Relaxed structures from a DFT study of an O vacancy holding one H in amorphous In-Ga-Zn oxide (In:Ga:Zn = 1:2:1)

They can include metastable forms and reference structures, such as a clean host or a free molecule. Learned potentials proposed many of the starting structures, and made any amorphous part.

A periodic cell (Ga36HIn18O98Zn18, charge -1), relaxed in HSE06:
171
Lattice="12.8828 0 0 0 12.8828 0 0 0 12.8828" pbc="T T T"
O 11.359 12.868 0.039
O 0.036 10.45 0.076
O 3.672 5.69 0.2
O 3.351 2.684 0.528
O 12.8 5.08 0.685
Ga 1.197 9.136 0.691
Ga 4.565 7.279 0.772
O 9.339 6.957 0.857
Zn 4.763 1.386 0.981
In 1.721 6.254 0.957
O 6.359 6.753 1.084
O 8.51 1.874 1.21
In 8.211 10.474 1.152
Ga 9.091 3.663 1.254
In 11.007 8.151 1.287
O 10.259 10.103 1.261
Ga 6.187 4.888 1.434
Ga 2.272 11.981 1.399
Zn 12.214 0.99 1.504
O 2.394 10.181 1.563
Ga 5.233 11.246 1.646
O 6.893 12.09 1.623
O 0.257 7.964 1.765
O 3.959 12.571 1.843
O 3.176 7.557 1.928
O 7.815 4.628 2.159
O 10.623 3.734 2.253
O 0.935 12.817 2.302
Zn 3.222 3.72 2.439
Ga 12.5 4.313 2.373
Zn 8.147 7.059 2.378
Ga 7.513 0.924 2.478
O 5.275 9.659 2.502
O 5.818 1.607 2.584
O 1.7 4.924 2.617
O -0.001 2.532 2.76
O 4.907 4.765 2.76
O 8.037 9.129 2.845
O 10.909 0.659 3
Zn 3.405 9.158 2.968
Ga 1.303 1.46 3.442
O 11.077 8.041 3.402
O 2.952 2.192 3.591
Ga 0.07 8.156 3.666
O 12.157 5.243 3.938
Ga 6.407 9.091 3.949
O 8.147 12.759 3.876
Zn 4.55 1.095 4.012
In 10.604 2.467 3.953
O 8.775 6.386 4.02
O 10.915 10.956 4.041
Zn 12.78 11.667 3.956
O 8.476 2.575 4.121
Zn 8.156 4.459 4.18
O 0.586 9.845 4.177
Ga 9.964 12.469 4.196
Ga 5.142 5.717 4.326
O 5.336 7.563 4.389
In 1.305 5.924 4.457
In 9.701 9.286 4.533
Zn 10.657 6.183 4.619
O 0.672 0.472 4.849
O 3.331 9.532 4.834
O 3.538 12.524 4.973
O 5.917 10.582 5.059
O 6.609 5.115 5.292
O 3.549 5.648 5.304
O 7.714 8.742 5.388
In 7.829 1.157 5.624
O 9.989 0.709 5.677
O 5.595 1.75 5.681
O 1.307 4.189 5.685
O 11.294 2.941 5.843
Ga 4.246 10.976 5.817
Ga 2.074 0.199 6.019
In 8.197 6.769 6.041
O 10.352 7.816 5.999
In 1.527 9.578 6.021
O 9.419 5.039 6.089
In 3.949 7.774 6.096
O 9.186 10.837 6.092
Ga 7.352 10.704 6.225
H 2.099 7.66 6.436
Zn 6.347 3.562 6.457
In 3.099 3.877 6.611
Ga 12.817 3.571 6.673
O 1.434 11.55 6.758
O 7.163 12.499 6.904
Ga 11.265 1.23 6.991
Ga 4.781 0.942 7.134
O 2.952 1.581 7.056
O 7.88 2.657 7.148
O 3.567 9.665 7.244
O 0.201 1.824 7.347
O 12.772 9.331 7.292
Ga 10.001 3.934 7.424
O 4.522 12.027 7.381
O 5.291 7.148 7.529
Ga 11.136 8.498 7.491
O 11.406 12.317 7.528
O 4.86 3.946 7.571
Ga 9.801 11.43 7.739
O 11.853 4.689 7.777
O 6.797 9.989 7.843
O 7.985 7.199 8.098
O 10.252 2.222 8.208
Ga 6.495 8.29 8.317
In 0.038 11.207 8.331
O 2.016 3.986 8.442
O 10.341 9.826 8.545
Zn 5.229 5.478 8.639
In 8.339 1.574 8.848
In 6.143 11.763 8.773
O 5.606 1.055 8.882
O 11.128 7.306 8.939
Ga 3.238 10.245 8.936
In 1.49 1.988 8.963
O 8.866 12.437 9.013
O 9.417 4.646 9.098
Ga 11.945 5.704 9.284
O 1.836 11.289 9.419
Ga 8.344 6.053 9.488
Ga 2.25 5.137 9.826
O 0.818 6.345 9.766
O 2.802 8.601 9.811
O 3.845 6.015 9.948
O 6.7 5.352 9.969
O 5.9 8.402 10.047
O 4.51 10.91 10.069
O 12.859 2.569 10.229
O 12.557 12.588 10.218
Ga 4.638 1.627 10.332
O 0.028 9.418 10.262
O 2.824 1.299 10.392
Ga 4.237 7.692 10.53
Ga 1.175 8.03 10.506
In 10.882 8.731 10.467
O 7.75 2.57 10.564
O 4.729 3.423 10.628
O 6.962 11.216 10.605
Zn 9.715 3.515 10.717
Zn 8.895 11.455 10.704
O 11.421 5.022 10.931
Ga 6.539 3.841 11.001
O 8.94 6.942 10.991
Ga 12.016 1.151 11.202
In 0.83 11.263 11.219
O 10.327 1.813 11.288
O 10.4 10.488 11.314
O 2.096 4.255 11.436
Ga 5.959 9.764 11.456
Zn 3.929 11.995 11.563
O 5.173 0.768 11.924
In 0.06 3.873 11.882
Ga 10.224 6.063 12.129
Zn 2.089 1.568 12.245
Ga 3.887 4.072 12.227
O 11.37 7.564 12.172
O 4.642 8.35 12.184
Zn 6.702 12.462 12.24
O 1.604 7.845 12.31
O 2.222 12.376 12.44
O 9.341 4.437 12.48
Zn 7.771 7.444 12.524
O 7.406 9.283 12.553
O 8.584 12.136 12.556
O 0.226 1.903 12.714
O 5.201 11.014 12.689
Zn 9.525 0.909 12.77
O 5.882 4.029 12.75
Ga 11.126 11.08 12.881

A periodic cell (Ga36In18O99Zn18), relaxed in r2SCAN:
171
Lattice="12.8828 0 0 0 12.8828 0 0 0 12.8828" pbc="T T T"
O 11.287 0.15 0.062
O 3.672 5.641 0.299
O 3.362 2.661 0.571
Ga 1.145 9.24 0.598
O 12.727 5.24 0.816
Zn 4.84 1.34 0.938
O 9.415 6.834 0.894
Ga 4.613 7.209 0.872
In 1.721 6.338 0.991
O 6.414 6.675 1.162
O 10.309 10.175 1.181
In 8.25 10.526 1.189
O 8.747 1.98 1.326
Ga 9.316 3.777 1.325
In 10.973 8.186 1.264
Ga 2.321 12.005 1.4
Zn 12.24 1.043 1.541
Ga 6.231 4.784 1.476
O 2.397 10.189 1.521
Ga 5.245 11.178 1.596
O 6.867 12.036 1.563
O 0.254 8.088 1.756
O 4.024 12.556 1.835
O 3.203 7.506 2.009
O 1.035 0.113 2.226
O 7.896 4.61 2.167
Zn 3.28 3.763 2.349
Zn 8.159 6.933 2.381
O 5.26 9.552 2.414
O 5.903 1.736 2.515
Ga 12.527 4.433 2.522
O 10.632 3.926 2.605
O 1.729 4.935 2.632
Ga 7.68 1.334 2.718
O 12.839 2.604 2.829
O 4.955 4.74 2.818
O 8.082 9.065 2.821
Zn 3.368 9.164 2.916
O 11.111 0.466 3.191
Ga 1.373 1.583 3.433
O 11.065 8.065 3.386
O 3.011 2.318 3.599
Ga 12.846 8.555 3.563
Ga 6.444 9.045 3.834
Zn 12.617 11.946 3.869
O 8.112 12.817 3.901
Zn 4.636 1.269 3.959
In 10.72 2.356 4.043
O 0.587 10.225 3.951
O 8.472 2.52 4.12
O 12.362 5.44 4.08
O 8.809 6.4 4.062
O 10.787 10.851 4.085
Zn 8.254 4.446 4.242
Ga 9.859 12.357 4.343
Ga 5.173 5.694 4.382
O 5.456 7.533 4.366
In 9.601 9.208 4.506
In 1.549 5.717 4.574
Zn 10.718 6.207 4.652
O 0.688 0.643 4.848
O 1.084 7.717 4.781
O 3.394 9.552 4.806
O 5.979 10.606 4.844
O 3.581 12.646 4.805
O 6.64 5.059 5.345
O 3.559 5.879 5.354
O 7.682 8.769 5.43
Ga 4.288 11.069 5.41
O 10.012 0.753 5.712
O 5.602 1.755 5.686
In 7.802 1.108 5.759
O 1.459 3.997 5.785
In 1.432 9.57 5.824
Ga 2.088 0.182 5.948
O 11.384 2.957 5.915
O 10.246 7.759 5.991
O 9.411 4.972 6.072
In 8.137 6.728 6.078
In 4.105 7.852 6.07
O 9.039 11.061 6.095
Ga 7.244 10.646 6.198
Zn 6.374 3.499 6.568
O 1.372 11.528 6.569
Ga 0.036 3.533 6.81
O 6.705 12.469 6.816
In 3.112 3.458 6.872
Ga 4.875 0.575 7.024
Ga 11.313 1.197 7.034
O 3.074 1.349 7.036
O 12.606 9.344 7.081
O 4.259 11.555 7.214
O 7.894 2.561 7.283
O 2.911 9.038 7.327
O 0.229 1.757 7.45
Ga 10.087 3.926 7.401
Ga 11.033 8.485 7.45
O 5.458 7.186 7.491
O 4.872 4.02 7.591
O 11.35 12.306 7.676
O 11.916 4.744 7.785
Ga 9.722 11.43 7.777
O 6.816 9.979 7.863
O 10.371 2.242 8.241
O 8.09 7.136 8.175
In 0.061 11.103 8.163
Ga 6.634 8.274 8.405
O 10.187 9.789 8.514
O 1.896 3.8 8.594
Zn 5.234 5.558 8.624
Ga 3.268 10.362 8.63
O 5.382 0.859 8.841
O 11.136 7.368 8.935
In 6.241 11.743 8.887
O 8.637 12.435 8.94
In 8.554 1.704 9.135
O 9.437 4.501 9.12
Ga 12.108 5.857 9.221
O 1.831 11.391 9.216
In 1.125 1.81 9.304
Ga 8.353 5.903 9.532
O 0.964 6.459 9.628
Ga 2.277 5.108 9.826
O 6.692 5.196 9.909
O 3.837 6.074 9.91
O 4.491 11.008 9.867
O 2.902 8.85 10.008
O 5.962 8.37 10.1
O 0.089 9.505 10.12
O 12.841 0.114 10.268
Ga 4.55 1.568 10.314
O 12.458 2.8 10.387
Ga 1.279 8.128 10.439
In 10.945 8.88 10.42
O 2.716 1.353 10.51
Zn 10.42 3.55 10.541
O 4.622 3.388 10.636
Ga 4.246 7.743 10.561
O 7.396 2.229 10.726
O 7.004 11.087 10.704
Zn 8.892 11.498 10.698
O 11.578 5.253 10.888
O 10.091 1.665 11.016
Ga 6.455 3.731 10.99
O 8.852 6.712 11.097
O 10.589 10.769 11.128
In 0.923 11.364 11.079
Ga 11.882 1.208 11.388
O 2.058 4.355 11.499
Zn 3.954 11.886 11.482
Ga 6.088 9.627 11.585
O 5.116 0.687 11.908
In 0.066 4.01 12.048
Ga 10.309 6.081 12.13
O 11.301 7.719 12.124
Ga 3.857 4.053 12.253
O 1.547 7.88 12.288
O 4.768 8.218 12.253
Zn 6.683 12.436 12.292
Zn 2.086 1.519 12.38
O 2.282 12.35 12.426
O 8.617 12.171 12.533
Zn 9.285 1.061 12.648
O 9.913 4.272 12.552
Zn 7.766 7.322 12.596
O 7.56 9.193 12.625
O 5.16 10.891 12.639
O 0.22 2.001 12.789
O 5.865 3.996 12.766
O 0.047 10.586 12.834
Ga 11.133 11.213 12.821

A periodic cell (Ga36HIn18O98Zn18, charge +1), relaxed in r2SCAN:
171
Lattice="12.8828 0 0 0 12.8828 0 0 0 12.8828" pbc="T T T"
O 11.372 0.181 -0.001
O 3.642 5.63 0.283
O 3.329 2.684 0.589
Ga 1.022 9.251 0.65
O 12.831 5.201 0.84
Ga 4.601 7.203 0.846
Zn 4.802 1.343 0.932
O 9.374 6.877 0.88
In 1.726 6.358 0.977
In 10.805 8.375 1.142
O 8.69 2.108 1.249
O 6.392 6.692 1.177
O 10.265 10.38 1.205
In 8.213 10.62 1.151
Ga 9.38 3.853 1.363
Ga 6.241 4.794 1.433
Ga 2.259 12.032 1.418
Zn 12.24 1.051 1.524
O 6.769 12.022 1.493
O 0.043 7.986 1.619
Ga 5.174 11.125 1.552
O 2.077 10.244 1.778
O 3.993 12.529 1.75
O 3.176 7.55 1.927
O 1.139 0.389 2.104
O 7.902 4.66 2.142
Zn 3.203 3.803 2.418
Zn 8.191 6.974 2.41
O 5.137 9.54 2.433
O 5.903 1.713 2.487
Ga 12.617 4.535 2.593
Ga 7.707 1.401 2.667
O 10.662 4.135 2.687
O 4.951 4.712 2.759
O 1.704 5.088 2.812
O 8.078 9.177 2.826
O 10.939 0.749 2.952
O 12.835 2.746 3.047
Zn 3.202 9.111 2.979
O 10.817 8.259 3.253
Ga 12.532 7.746 3.426
Ga 1.347 1.617 3.508
O 3.002 2.362 3.698
Ga 6.429 9.07 3.771
O 8.19 12.811 3.789
Zn 4.611 1.239 3.907
In 10.742 2.498 4.05
O 12.316 5.921 3.985
O 8.454 2.535 4.104
O 8.687 6.381 4.112
Ga 10.005 12.519 4.081
Zn 8.157 4.436 4.184
O 1.211 8.129 4.199
Ga 5.221 5.644 4.309
O 5.583 7.48 4.326
O 11.034 11.01 4.284
In 9.59 9.34 4.575
O 3.508 12.535 4.593
In 1.633 5.927 4.791
Zn 10.526 6.066 4.831
O 5.974 10.617 4.803
O 0.725 0.61 4.938
O 3.411 9.435 4.88
Zn 12.598 11.822 4.939
O 6.614 4.967 5.343
O 3.697 5.859 5.347
Ga 4.266 11.027 5.305
O 7.66 8.794 5.438
O 10.095 0.8 5.596
O 5.607 1.665 5.622
In 7.832 1.032 5.697
O 1.419 4.012 5.696
O 11.418 3.106 5.925
O 10.243 7.795 5.927
Ga 2.202 12.871 5.922
In 1.538 9.07 6.035
O 9.384 5.034 6.138
In 7.928 6.727 6.086
In 4.314 7.794 6.078
O 9.01 11.035 6.062
Ga 7.21 10.611 6.189
O 1.174 11.255 6.17
H 1.497 6.913 6.399
Zn 6.336 3.397 6.541
In 3.083 3.396 6.727
O 6.677 12.426 6.814
Ga 0.11 3.606 6.892
Ga 4.891 0.565 7.014
O 3.071 1.287 6.955
Ga 11.351 1.255 6.961
O 12.617 9.158 7.039
O 4.042 11.636 7.06
O 7.837 2.442 7.257
O 0.226 1.802 7.44
Ga 10.174 3.977 7.4
O 5.756 7.068 7.372
Ga 10.977 8.406 7.437
O 3.139 8.949 7.428
O 11.441 12.276 7.429
O 4.818 3.924 7.547
Ga 9.764 11.482 7.69
O 11.938 4.821 7.813
O 6.713 9.975 7.844
In 12.875 10.933 8.096
O 10.383 2.247 8.165
O 8.23 7.201 8.208
Ga 6.729 8.272 8.422
O 10.355 9.88 8.438
O 1.847 3.818 8.483
Zn 5.247 5.472 8.541
Ga 3.297 10.396 8.618
O 5.387 0.88 8.826
In 6.308 11.782 8.899
O 8.688 12.456 8.885
O 11.081 7.38 8.963
O 1.769 11.4 9.027
In 8.591 1.756 9.108
O 9.434 4.462 9.11
In 1.089 1.811 9.303
Ga 12.134 5.925 9.253
Ga 8.362 5.88 9.51
O 0.985 6.518 9.636
Ga 2.282 5.125 9.723
O 3.834 6.125 9.739
O 6.704 5.113 9.804
O 4.477 11.152 9.787
O 5.937 8.403 10.043
O 0.092 9.534 10.04
O 2.907 8.946 10.076
O 12.802 0.143 10.228
Ga 4.483 1.547 10.285
O 12.449 2.83 10.376
In 10.943 8.946 10.385
O 2.663 1.341 10.526
Zn 10.481 3.597 10.528
Ga 4.236 7.75 10.504
Ga 1.293 8.175 10.474
O 4.622 3.363 10.615
O 7.011 11.078 10.702
Zn 8.883 11.627 10.706
O 7.492 2.238 10.819
O 10.083 1.712 10.924
O 11.599 5.305 10.905
Ga 6.444 3.714 10.972
In 0.907 11.396 10.996
O 8.762 6.621 11.128
O 10.523 10.793 11.12
Ga 11.848 1.232 11.391
O 2.083 4.367 11.397
Zn 3.924 11.878 11.477
Ga 6.109 9.599 11.575
O 5.069 0.687 11.885
In 0.101 4.037 12.028
Ga 10.277 6.106 12.123
O 11.21 7.774 12.066
Ga 3.831 4.038 12.237
O 4.834 8.136 12.194
O 1.542 7.948 12.311
Zn 6.614 12.435 12.28
Zn 8.843 1.413 12.36
Zn 2.042 1.495 12.439
O 2.237 12.286 12.407
O 8.554 12.382 12.478
O 9.996 4.295 12.586
Zn 7.705 7.309 12.61
O 7.584 9.204 12.624
O 5.092 10.813 12.592
O 5.854 4.025 12.724
O 12.866 10.541 12.725
O 0.202 2.069 12.795
Ga 11.126 11.304 12.774

A periodic cell (Ga36HIn18O98Zn18, charge +1), relaxed in HSE06:
171
Lattice="12.8828 0 0 0 12.8828 0 0 0 12.8828" pbc="T T T"
O 11.365 0.177 0.011
O 3.63 5.6 0.311
O 3.333 2.667 0.575
Ga 1.002 9.249 0.64
Ga 4.597 7.174 0.83
Zn 4.792 1.324 0.933
O 12.865 5.188 0.852
O 9.373 6.892 0.882
In 1.729 6.362 0.987
In 10.803 8.379 1.137
In 8.204 10.594 1.144
O 6.386 6.687 1.182
O 10.245 10.369 1.185
O 8.711 2.113 1.263
Ga 9.394 3.859 1.369
Ga 6.251 4.798 1.431
Ga 2.246 12.02 1.387
Zn 12.236 1.038 1.534
Ga 5.159 11.103 1.525
O 6.758 11.973 1.466
O 0.03 7.985 1.612
O 3.979 12.504 1.706
O 2.057 10.24 1.764
O 3.182 7.551 1.907
O 1.131 0.363 2.103
O 7.91 4.657 2.14
Zn 3.218 3.827 2.418
Zn 8.212 6.993 2.425
O 5.92 1.694 2.477
O 5.13 9.554 2.454
Ga 12.632 4.534 2.602
Ga 7.723 1.436 2.689
O 10.679 4.118 2.687
O 4.975 4.717 2.769
O 1.71 5.102 2.829
O 8.075 9.172 2.829
O 10.962 0.747 3.001
Zn 3.196 9.112 2.962
O 12.854 2.748 3.052
O 10.822 8.283 3.242
Ga 12.526 7.74 3.417
Ga 1.365 1.613 3.483
O 3.014 2.353 3.649
Ga 6.435 9.078 3.769
O 8.192 12.838 3.802
Zn 4.626 1.254 3.911
O 12.316 5.923 3.983
O 8.47 2.547 4.121
In 10.749 2.503 4.055
O 8.705 6.379 4.123
Ga 9.996 12.529 4.115
Zn 8.157 4.447 4.181
O 1.192 8.139 4.198
Ga 5.23 5.664 4.311
O 5.627 7.49 4.346
O 11.03 11.024 4.29
In 9.61 9.34 4.584
O 3.537 12.522 4.568
In 1.64 5.935 4.798
O 5.988 10.589 4.833
Zn 12.636 11.842 4.846
O 0.769 0.61 4.92
Zn 10.538 6.079 4.864
O 3.415 9.431 4.869
O 6.619 4.979 5.345
O 3.698 5.919 5.312
Ga 4.278 11.016 5.29
O 7.707 8.792 5.45
O 10.083 0.801 5.626
O 5.626 1.648 5.621
In 7.831 1.029 5.715
O 1.436 4.037 5.739
O 11.41 3.11 5.922
O 10.305 7.82 5.922
Ga 2.236 12.848 5.897
In 1.54 9.071 6.018
In 7.926 6.727 6.078
In 4.316 7.81 6.065
O 9.022 11.044 6.072
O 1.172 11.251 6.128
O 9.39 5.055 6.166
Ga 7.232 10.603 6.202
H 1.488 6.918 6.391
Zn 6.324 3.39 6.533
In 3.052 3.366 6.795
O 6.676 12.415 6.824
O 3.084 1.279 6.923
Ga 0.089 3.608 6.875
Ga 4.897 0.553 7.008
Ga 11.335 1.265 6.984
O 4.016 11.646 7.028
O 12.655 9.159 7.072
O 7.809 2.419 7.274
Ga 10.176 4.002 7.426
O 5.732 7.09 7.373
Ga 11.009 8.417 7.445
O 3.134 8.963 7.402
O 0.209 1.821 7.456
O 4.8 3.954 7.505
O 11.435 12.299 7.479
Ga 9.769 11.484 7.704
O 11.944 4.821 7.823
O 6.736 9.976 7.853
In 0.008 10.96 8.043
O 10.361 2.268 8.166
O 8.208 7.184 8.198
Ga 6.725 8.272 8.414
O 10.366 9.882 8.434
O 1.85 3.805 8.524
Zn 5.237 5.48 8.531
Ga 3.274 10.383 8.614
O 5.366 0.862 8.823
In 6.29 11.771 8.896
O 8.691 12.463 8.888
O 11.098 7.392 8.968
O 1.746 11.385 9.022
In 8.587 1.75 9.11
O 9.446 4.484 9.127
In 1.054 1.833 9.325
Ga 12.131 5.926 9.266
Ga 8.345 5.878 9.511
O 0.983 6.513 9.649
Ga 2.276 5.126 9.745
O 3.829 6.114 9.745
O 6.697 5.097 9.788
O 4.457 11.151 9.759
O 5.931 8.407 10.031
O 2.908 8.922 10.058
O 0.104 9.532 10.061
O 12.803 0.166 10.254
Ga 4.47 1.534 10.284
O 12.437 2.847 10.398
In 10.969 8.962 10.38
O 2.649 1.35 10.507
Ga 4.239 7.741 10.49
Ga 1.296 8.171 10.48
O 4.624 3.343 10.627
Zn 10.466 3.61 10.559
O 6.992 11.075 10.693
Zn 8.871 11.624 10.703
O 7.5 2.252 10.808
O 10.084 1.721 10.939
O 11.605 5.317 10.921
Ga 6.438 3.712 10.967
In 0.872 11.397 10.984
O 8.737 6.597 11.136
O 10.511 10.788 11.119
Ga 11.84 1.243 11.414
O 2.079 4.366 11.411
Zn 3.919 11.861 11.467
Ga 6.106 9.584 11.563
O 5.062 0.665 11.871
In 0.102 4.043 12.039
Ga 10.264 6.12 12.116
O 11.177 7.791 12.06
Ga 3.831 4.024 12.241
O 4.848 8.091 12.177
O 1.537 7.946 12.315
Zn 6.605 12.406 12.274
Zn 8.84 1.406 12.37
Zn 2.034 1.492 12.419
O 2.217 12.267 12.379
O 8.544 12.382 12.469
O 10.007 4.314 12.6
Zn 7.697 7.305 12.618
O 7.573 9.2 12.615
O 5.064 10.77 12.574
O 5.858 4.045 12.717
O 12.85 10.542 12.72
O 0.195 2.073 12.796
Ga 11.11 11.304 12.769

A periodic cell (Ga36HIn18O98Zn18, charge +1), relaxed in r2SCAN:
171
Lattice="12.8828 0 0 0 12.8828 0 0 0 12.8828" pbc="T T T"
O 11.427 0.148 0.053
O 3.389 2.332 0.514
Ga 1.093 9.242 0.514
O 3.772 5.138 0.838
In 1.879 6.127 0.764
Zn 4.841 1.112 1.008
O 12.664 5.463 0.986
O 9.558 6.21 1.031
In 8.413 10.388 1.14
Ga 4.786 7.52 1.238
O 6.765 11.626 1.232
In 11.357 7.242 1.309
O 10.531 10.263 1.308
Ga 5.145 10.82 1.31
Ga 2.35 11.971 1.257
Ga 9.525 4.003 1.4
O 2.369 10.162 1.45
O 9.149 2.06 1.45
O 6.421 6.591 1.467
Zn 12.371 1.004 1.556
Ga 6.243 4.696 1.635
O 4.104 12.293 1.719
O 0.002 8.534 1.757
O 3.078 7.477 1.867
O 1.245 0.216 2.151
O 6.145 1.784 2.299
O 7.924 4.416 2.26
Zn 8.232 6.931 2.276
O 5.098 9.204 2.256
Zn 3.29 4.114 2.484
Ga 7.911 1.504 2.707
O 0.069 2.64 2.735
Ga 12.622 4.491 2.711
O 10.719 4.009 2.81
O 1.646 5.102 2.78
O 7.865 8.983 2.76
Ga 11.677 9.711 2.833
Zn 3.064 9.091 2.917
Ga 1.618 1.732 3.248
O 5.176 4.48 3.193
O 10.827 8.054 3.197
O 11.33 0.314 3.384
O 3.235 2.475 3.472
Zn 5.098 2.262 3.844
Ga 6.268 8.937 3.844
O 0.236 10.351 3.801
O 8.21 12.85 3.772
In 10.76 2.264 3.999
O 10.392 10.566 3.981
O 8.698 6.498 4.081
O 8.534 2.521 4.22
O 12.306 5.538 4.218
Zn 8.254 4.466 4.272
Zn 0.165 12.188 4.296
O 5.199 7.51 4.428
In 9.299 8.875 4.413
Ga 9.892 12.25 4.357
Ga 5.182 5.669 4.632
In 1.421 6.106 4.665
Zn 10.606 6.126 4.714
O 1.02 1.001 4.787
O 3.021 9.488 4.774
O 5.765 10.513 4.785
In 0.904 8.883 5.237
O 6.697 5.106 5.536
O 7.464 8.724 5.478
O 5.771 1.97 5.622
O 3.577 5.735 5.592
Ga 4.081 10.818 5.551
O 10.04 0.657 5.74
In 7.849 1.02 5.734
O 1.367 4.24 5.821
O 3.759 12.572 5.789
O 11.297 2.905 5.904
O 9.387 4.959 6.011
O 10.063 7.686 6.026
O 8.867 11.178 6.073
Ga 2.019 0.44 6.206
In 8.063 6.681 6.182
In 3.946 7.873 6.239
Ga 7.092 10.613 6.15
O 1.078 11.733 6.195
Ga 12.835 3.565 6.684
O 6.478 12.467 6.724
Zn 6.489 3.536 6.766
O 12.37 9.29 6.764
Ga 4.848 0.855 6.862
In 3.072 3.849 6.899
Ga 11.337 1.123 7.072
O 3.061 1.69 7.132
O 2.102 8.283 7.208
O 4.229 9.89 7.163
O 8.056 2.53 7.256
Ga 9.96 3.803 7.288
O 0.262 1.763 7.364
Ga 10.856 8.485 7.43
O 5.364 7.221 7.622
O 4.912 3.974 7.694
H 1.646 7.561 7.662
Ga 9.661 11.414 7.732
O 11.338 12.233 7.708
O 11.842 4.694 7.774
In 0.101 10.95 7.827
O 6.999 10.061 7.932
O 10.457 2.219 8.289
O 8.014 7.14 8.262
Ga 6.58 8.362 8.395
O 10.127 9.801 8.518
O 5.386 0.949 8.717
O 1.958 3.923 8.744
Zn 5.122 5.561 8.684
Ga 3.349 10.205 8.75
O 11.096 7.392 8.905
O 1.836 11.247 8.938
In 6.365 11.893 8.856
O 8.614 12.491 8.907
O 9.302 4.392 9.023
Ga 12.108 5.894 9.124
In 8.603 1.753 9.205
In 1.221 1.921 9.216
Ga 8.243 5.793 9.514
O 0.961 6.528 9.53
O 4.52 11.258 9.67
O 6.589 5.101 9.885
O 3.773 6.096 10.014
O 3.003 8.831 10.045
O 0.113 9.471 10.013
Zn 10.726 3.426 10.061
Ga 2.196 5.153 10.063
O 5.941 8.504 10.13
O 0.062 0.201 10.184
Ga 4.573 1.526 10.279
O 2.749 1.315 10.428
O 12.588 2.846 10.385
Ga 1.303 8.135 10.414
In 10.98 8.872 10.436
O 7.344 2.156 10.743
O 11.481 5.243 10.727
Ga 4.332 7.699 10.701
Zn 9.002 11.684 10.712
O 4.599 3.33 10.778
O 7.065 11.28 10.76
In 0.976 11.394 10.857
O 10.177 1.643 10.96
Ga 6.45 3.69 11.035
O 8.526 6.354 11.247
O 10.563 10.727 11.173
Ga 11.99 1.225 11.366
Zn 4.063 11.822 11.449
Ga 6.341 9.752 11.486
O 1.818 4.721 11.831
O 5.188 0.559 11.858
Ga 10.144 5.92 12.009
O 11.06 7.592 12.092
In 12.653 4.06 12.187
Zn 2.061 1.453 12.28
O 5.12 7.473 12.323
O 1.536 7.84 12.252
O 2.333 12.282 12.285
Zn 6.881 12.635 12.335
Zn 7.157 7.138 12.394
O 4.846 10.314 12.424
Ga 4.042 3.803 12.504
O 10.384 4.098 12.639
O 7.652 9.04 12.567
O 0.142 10.629 12.624
O 8.768 12.277 12.598
Zn 9.524 1.163 12.72
O 0.244 2.05 12.772
O 6.001 3.974 12.845
Ga 11.248 11.207 12.8
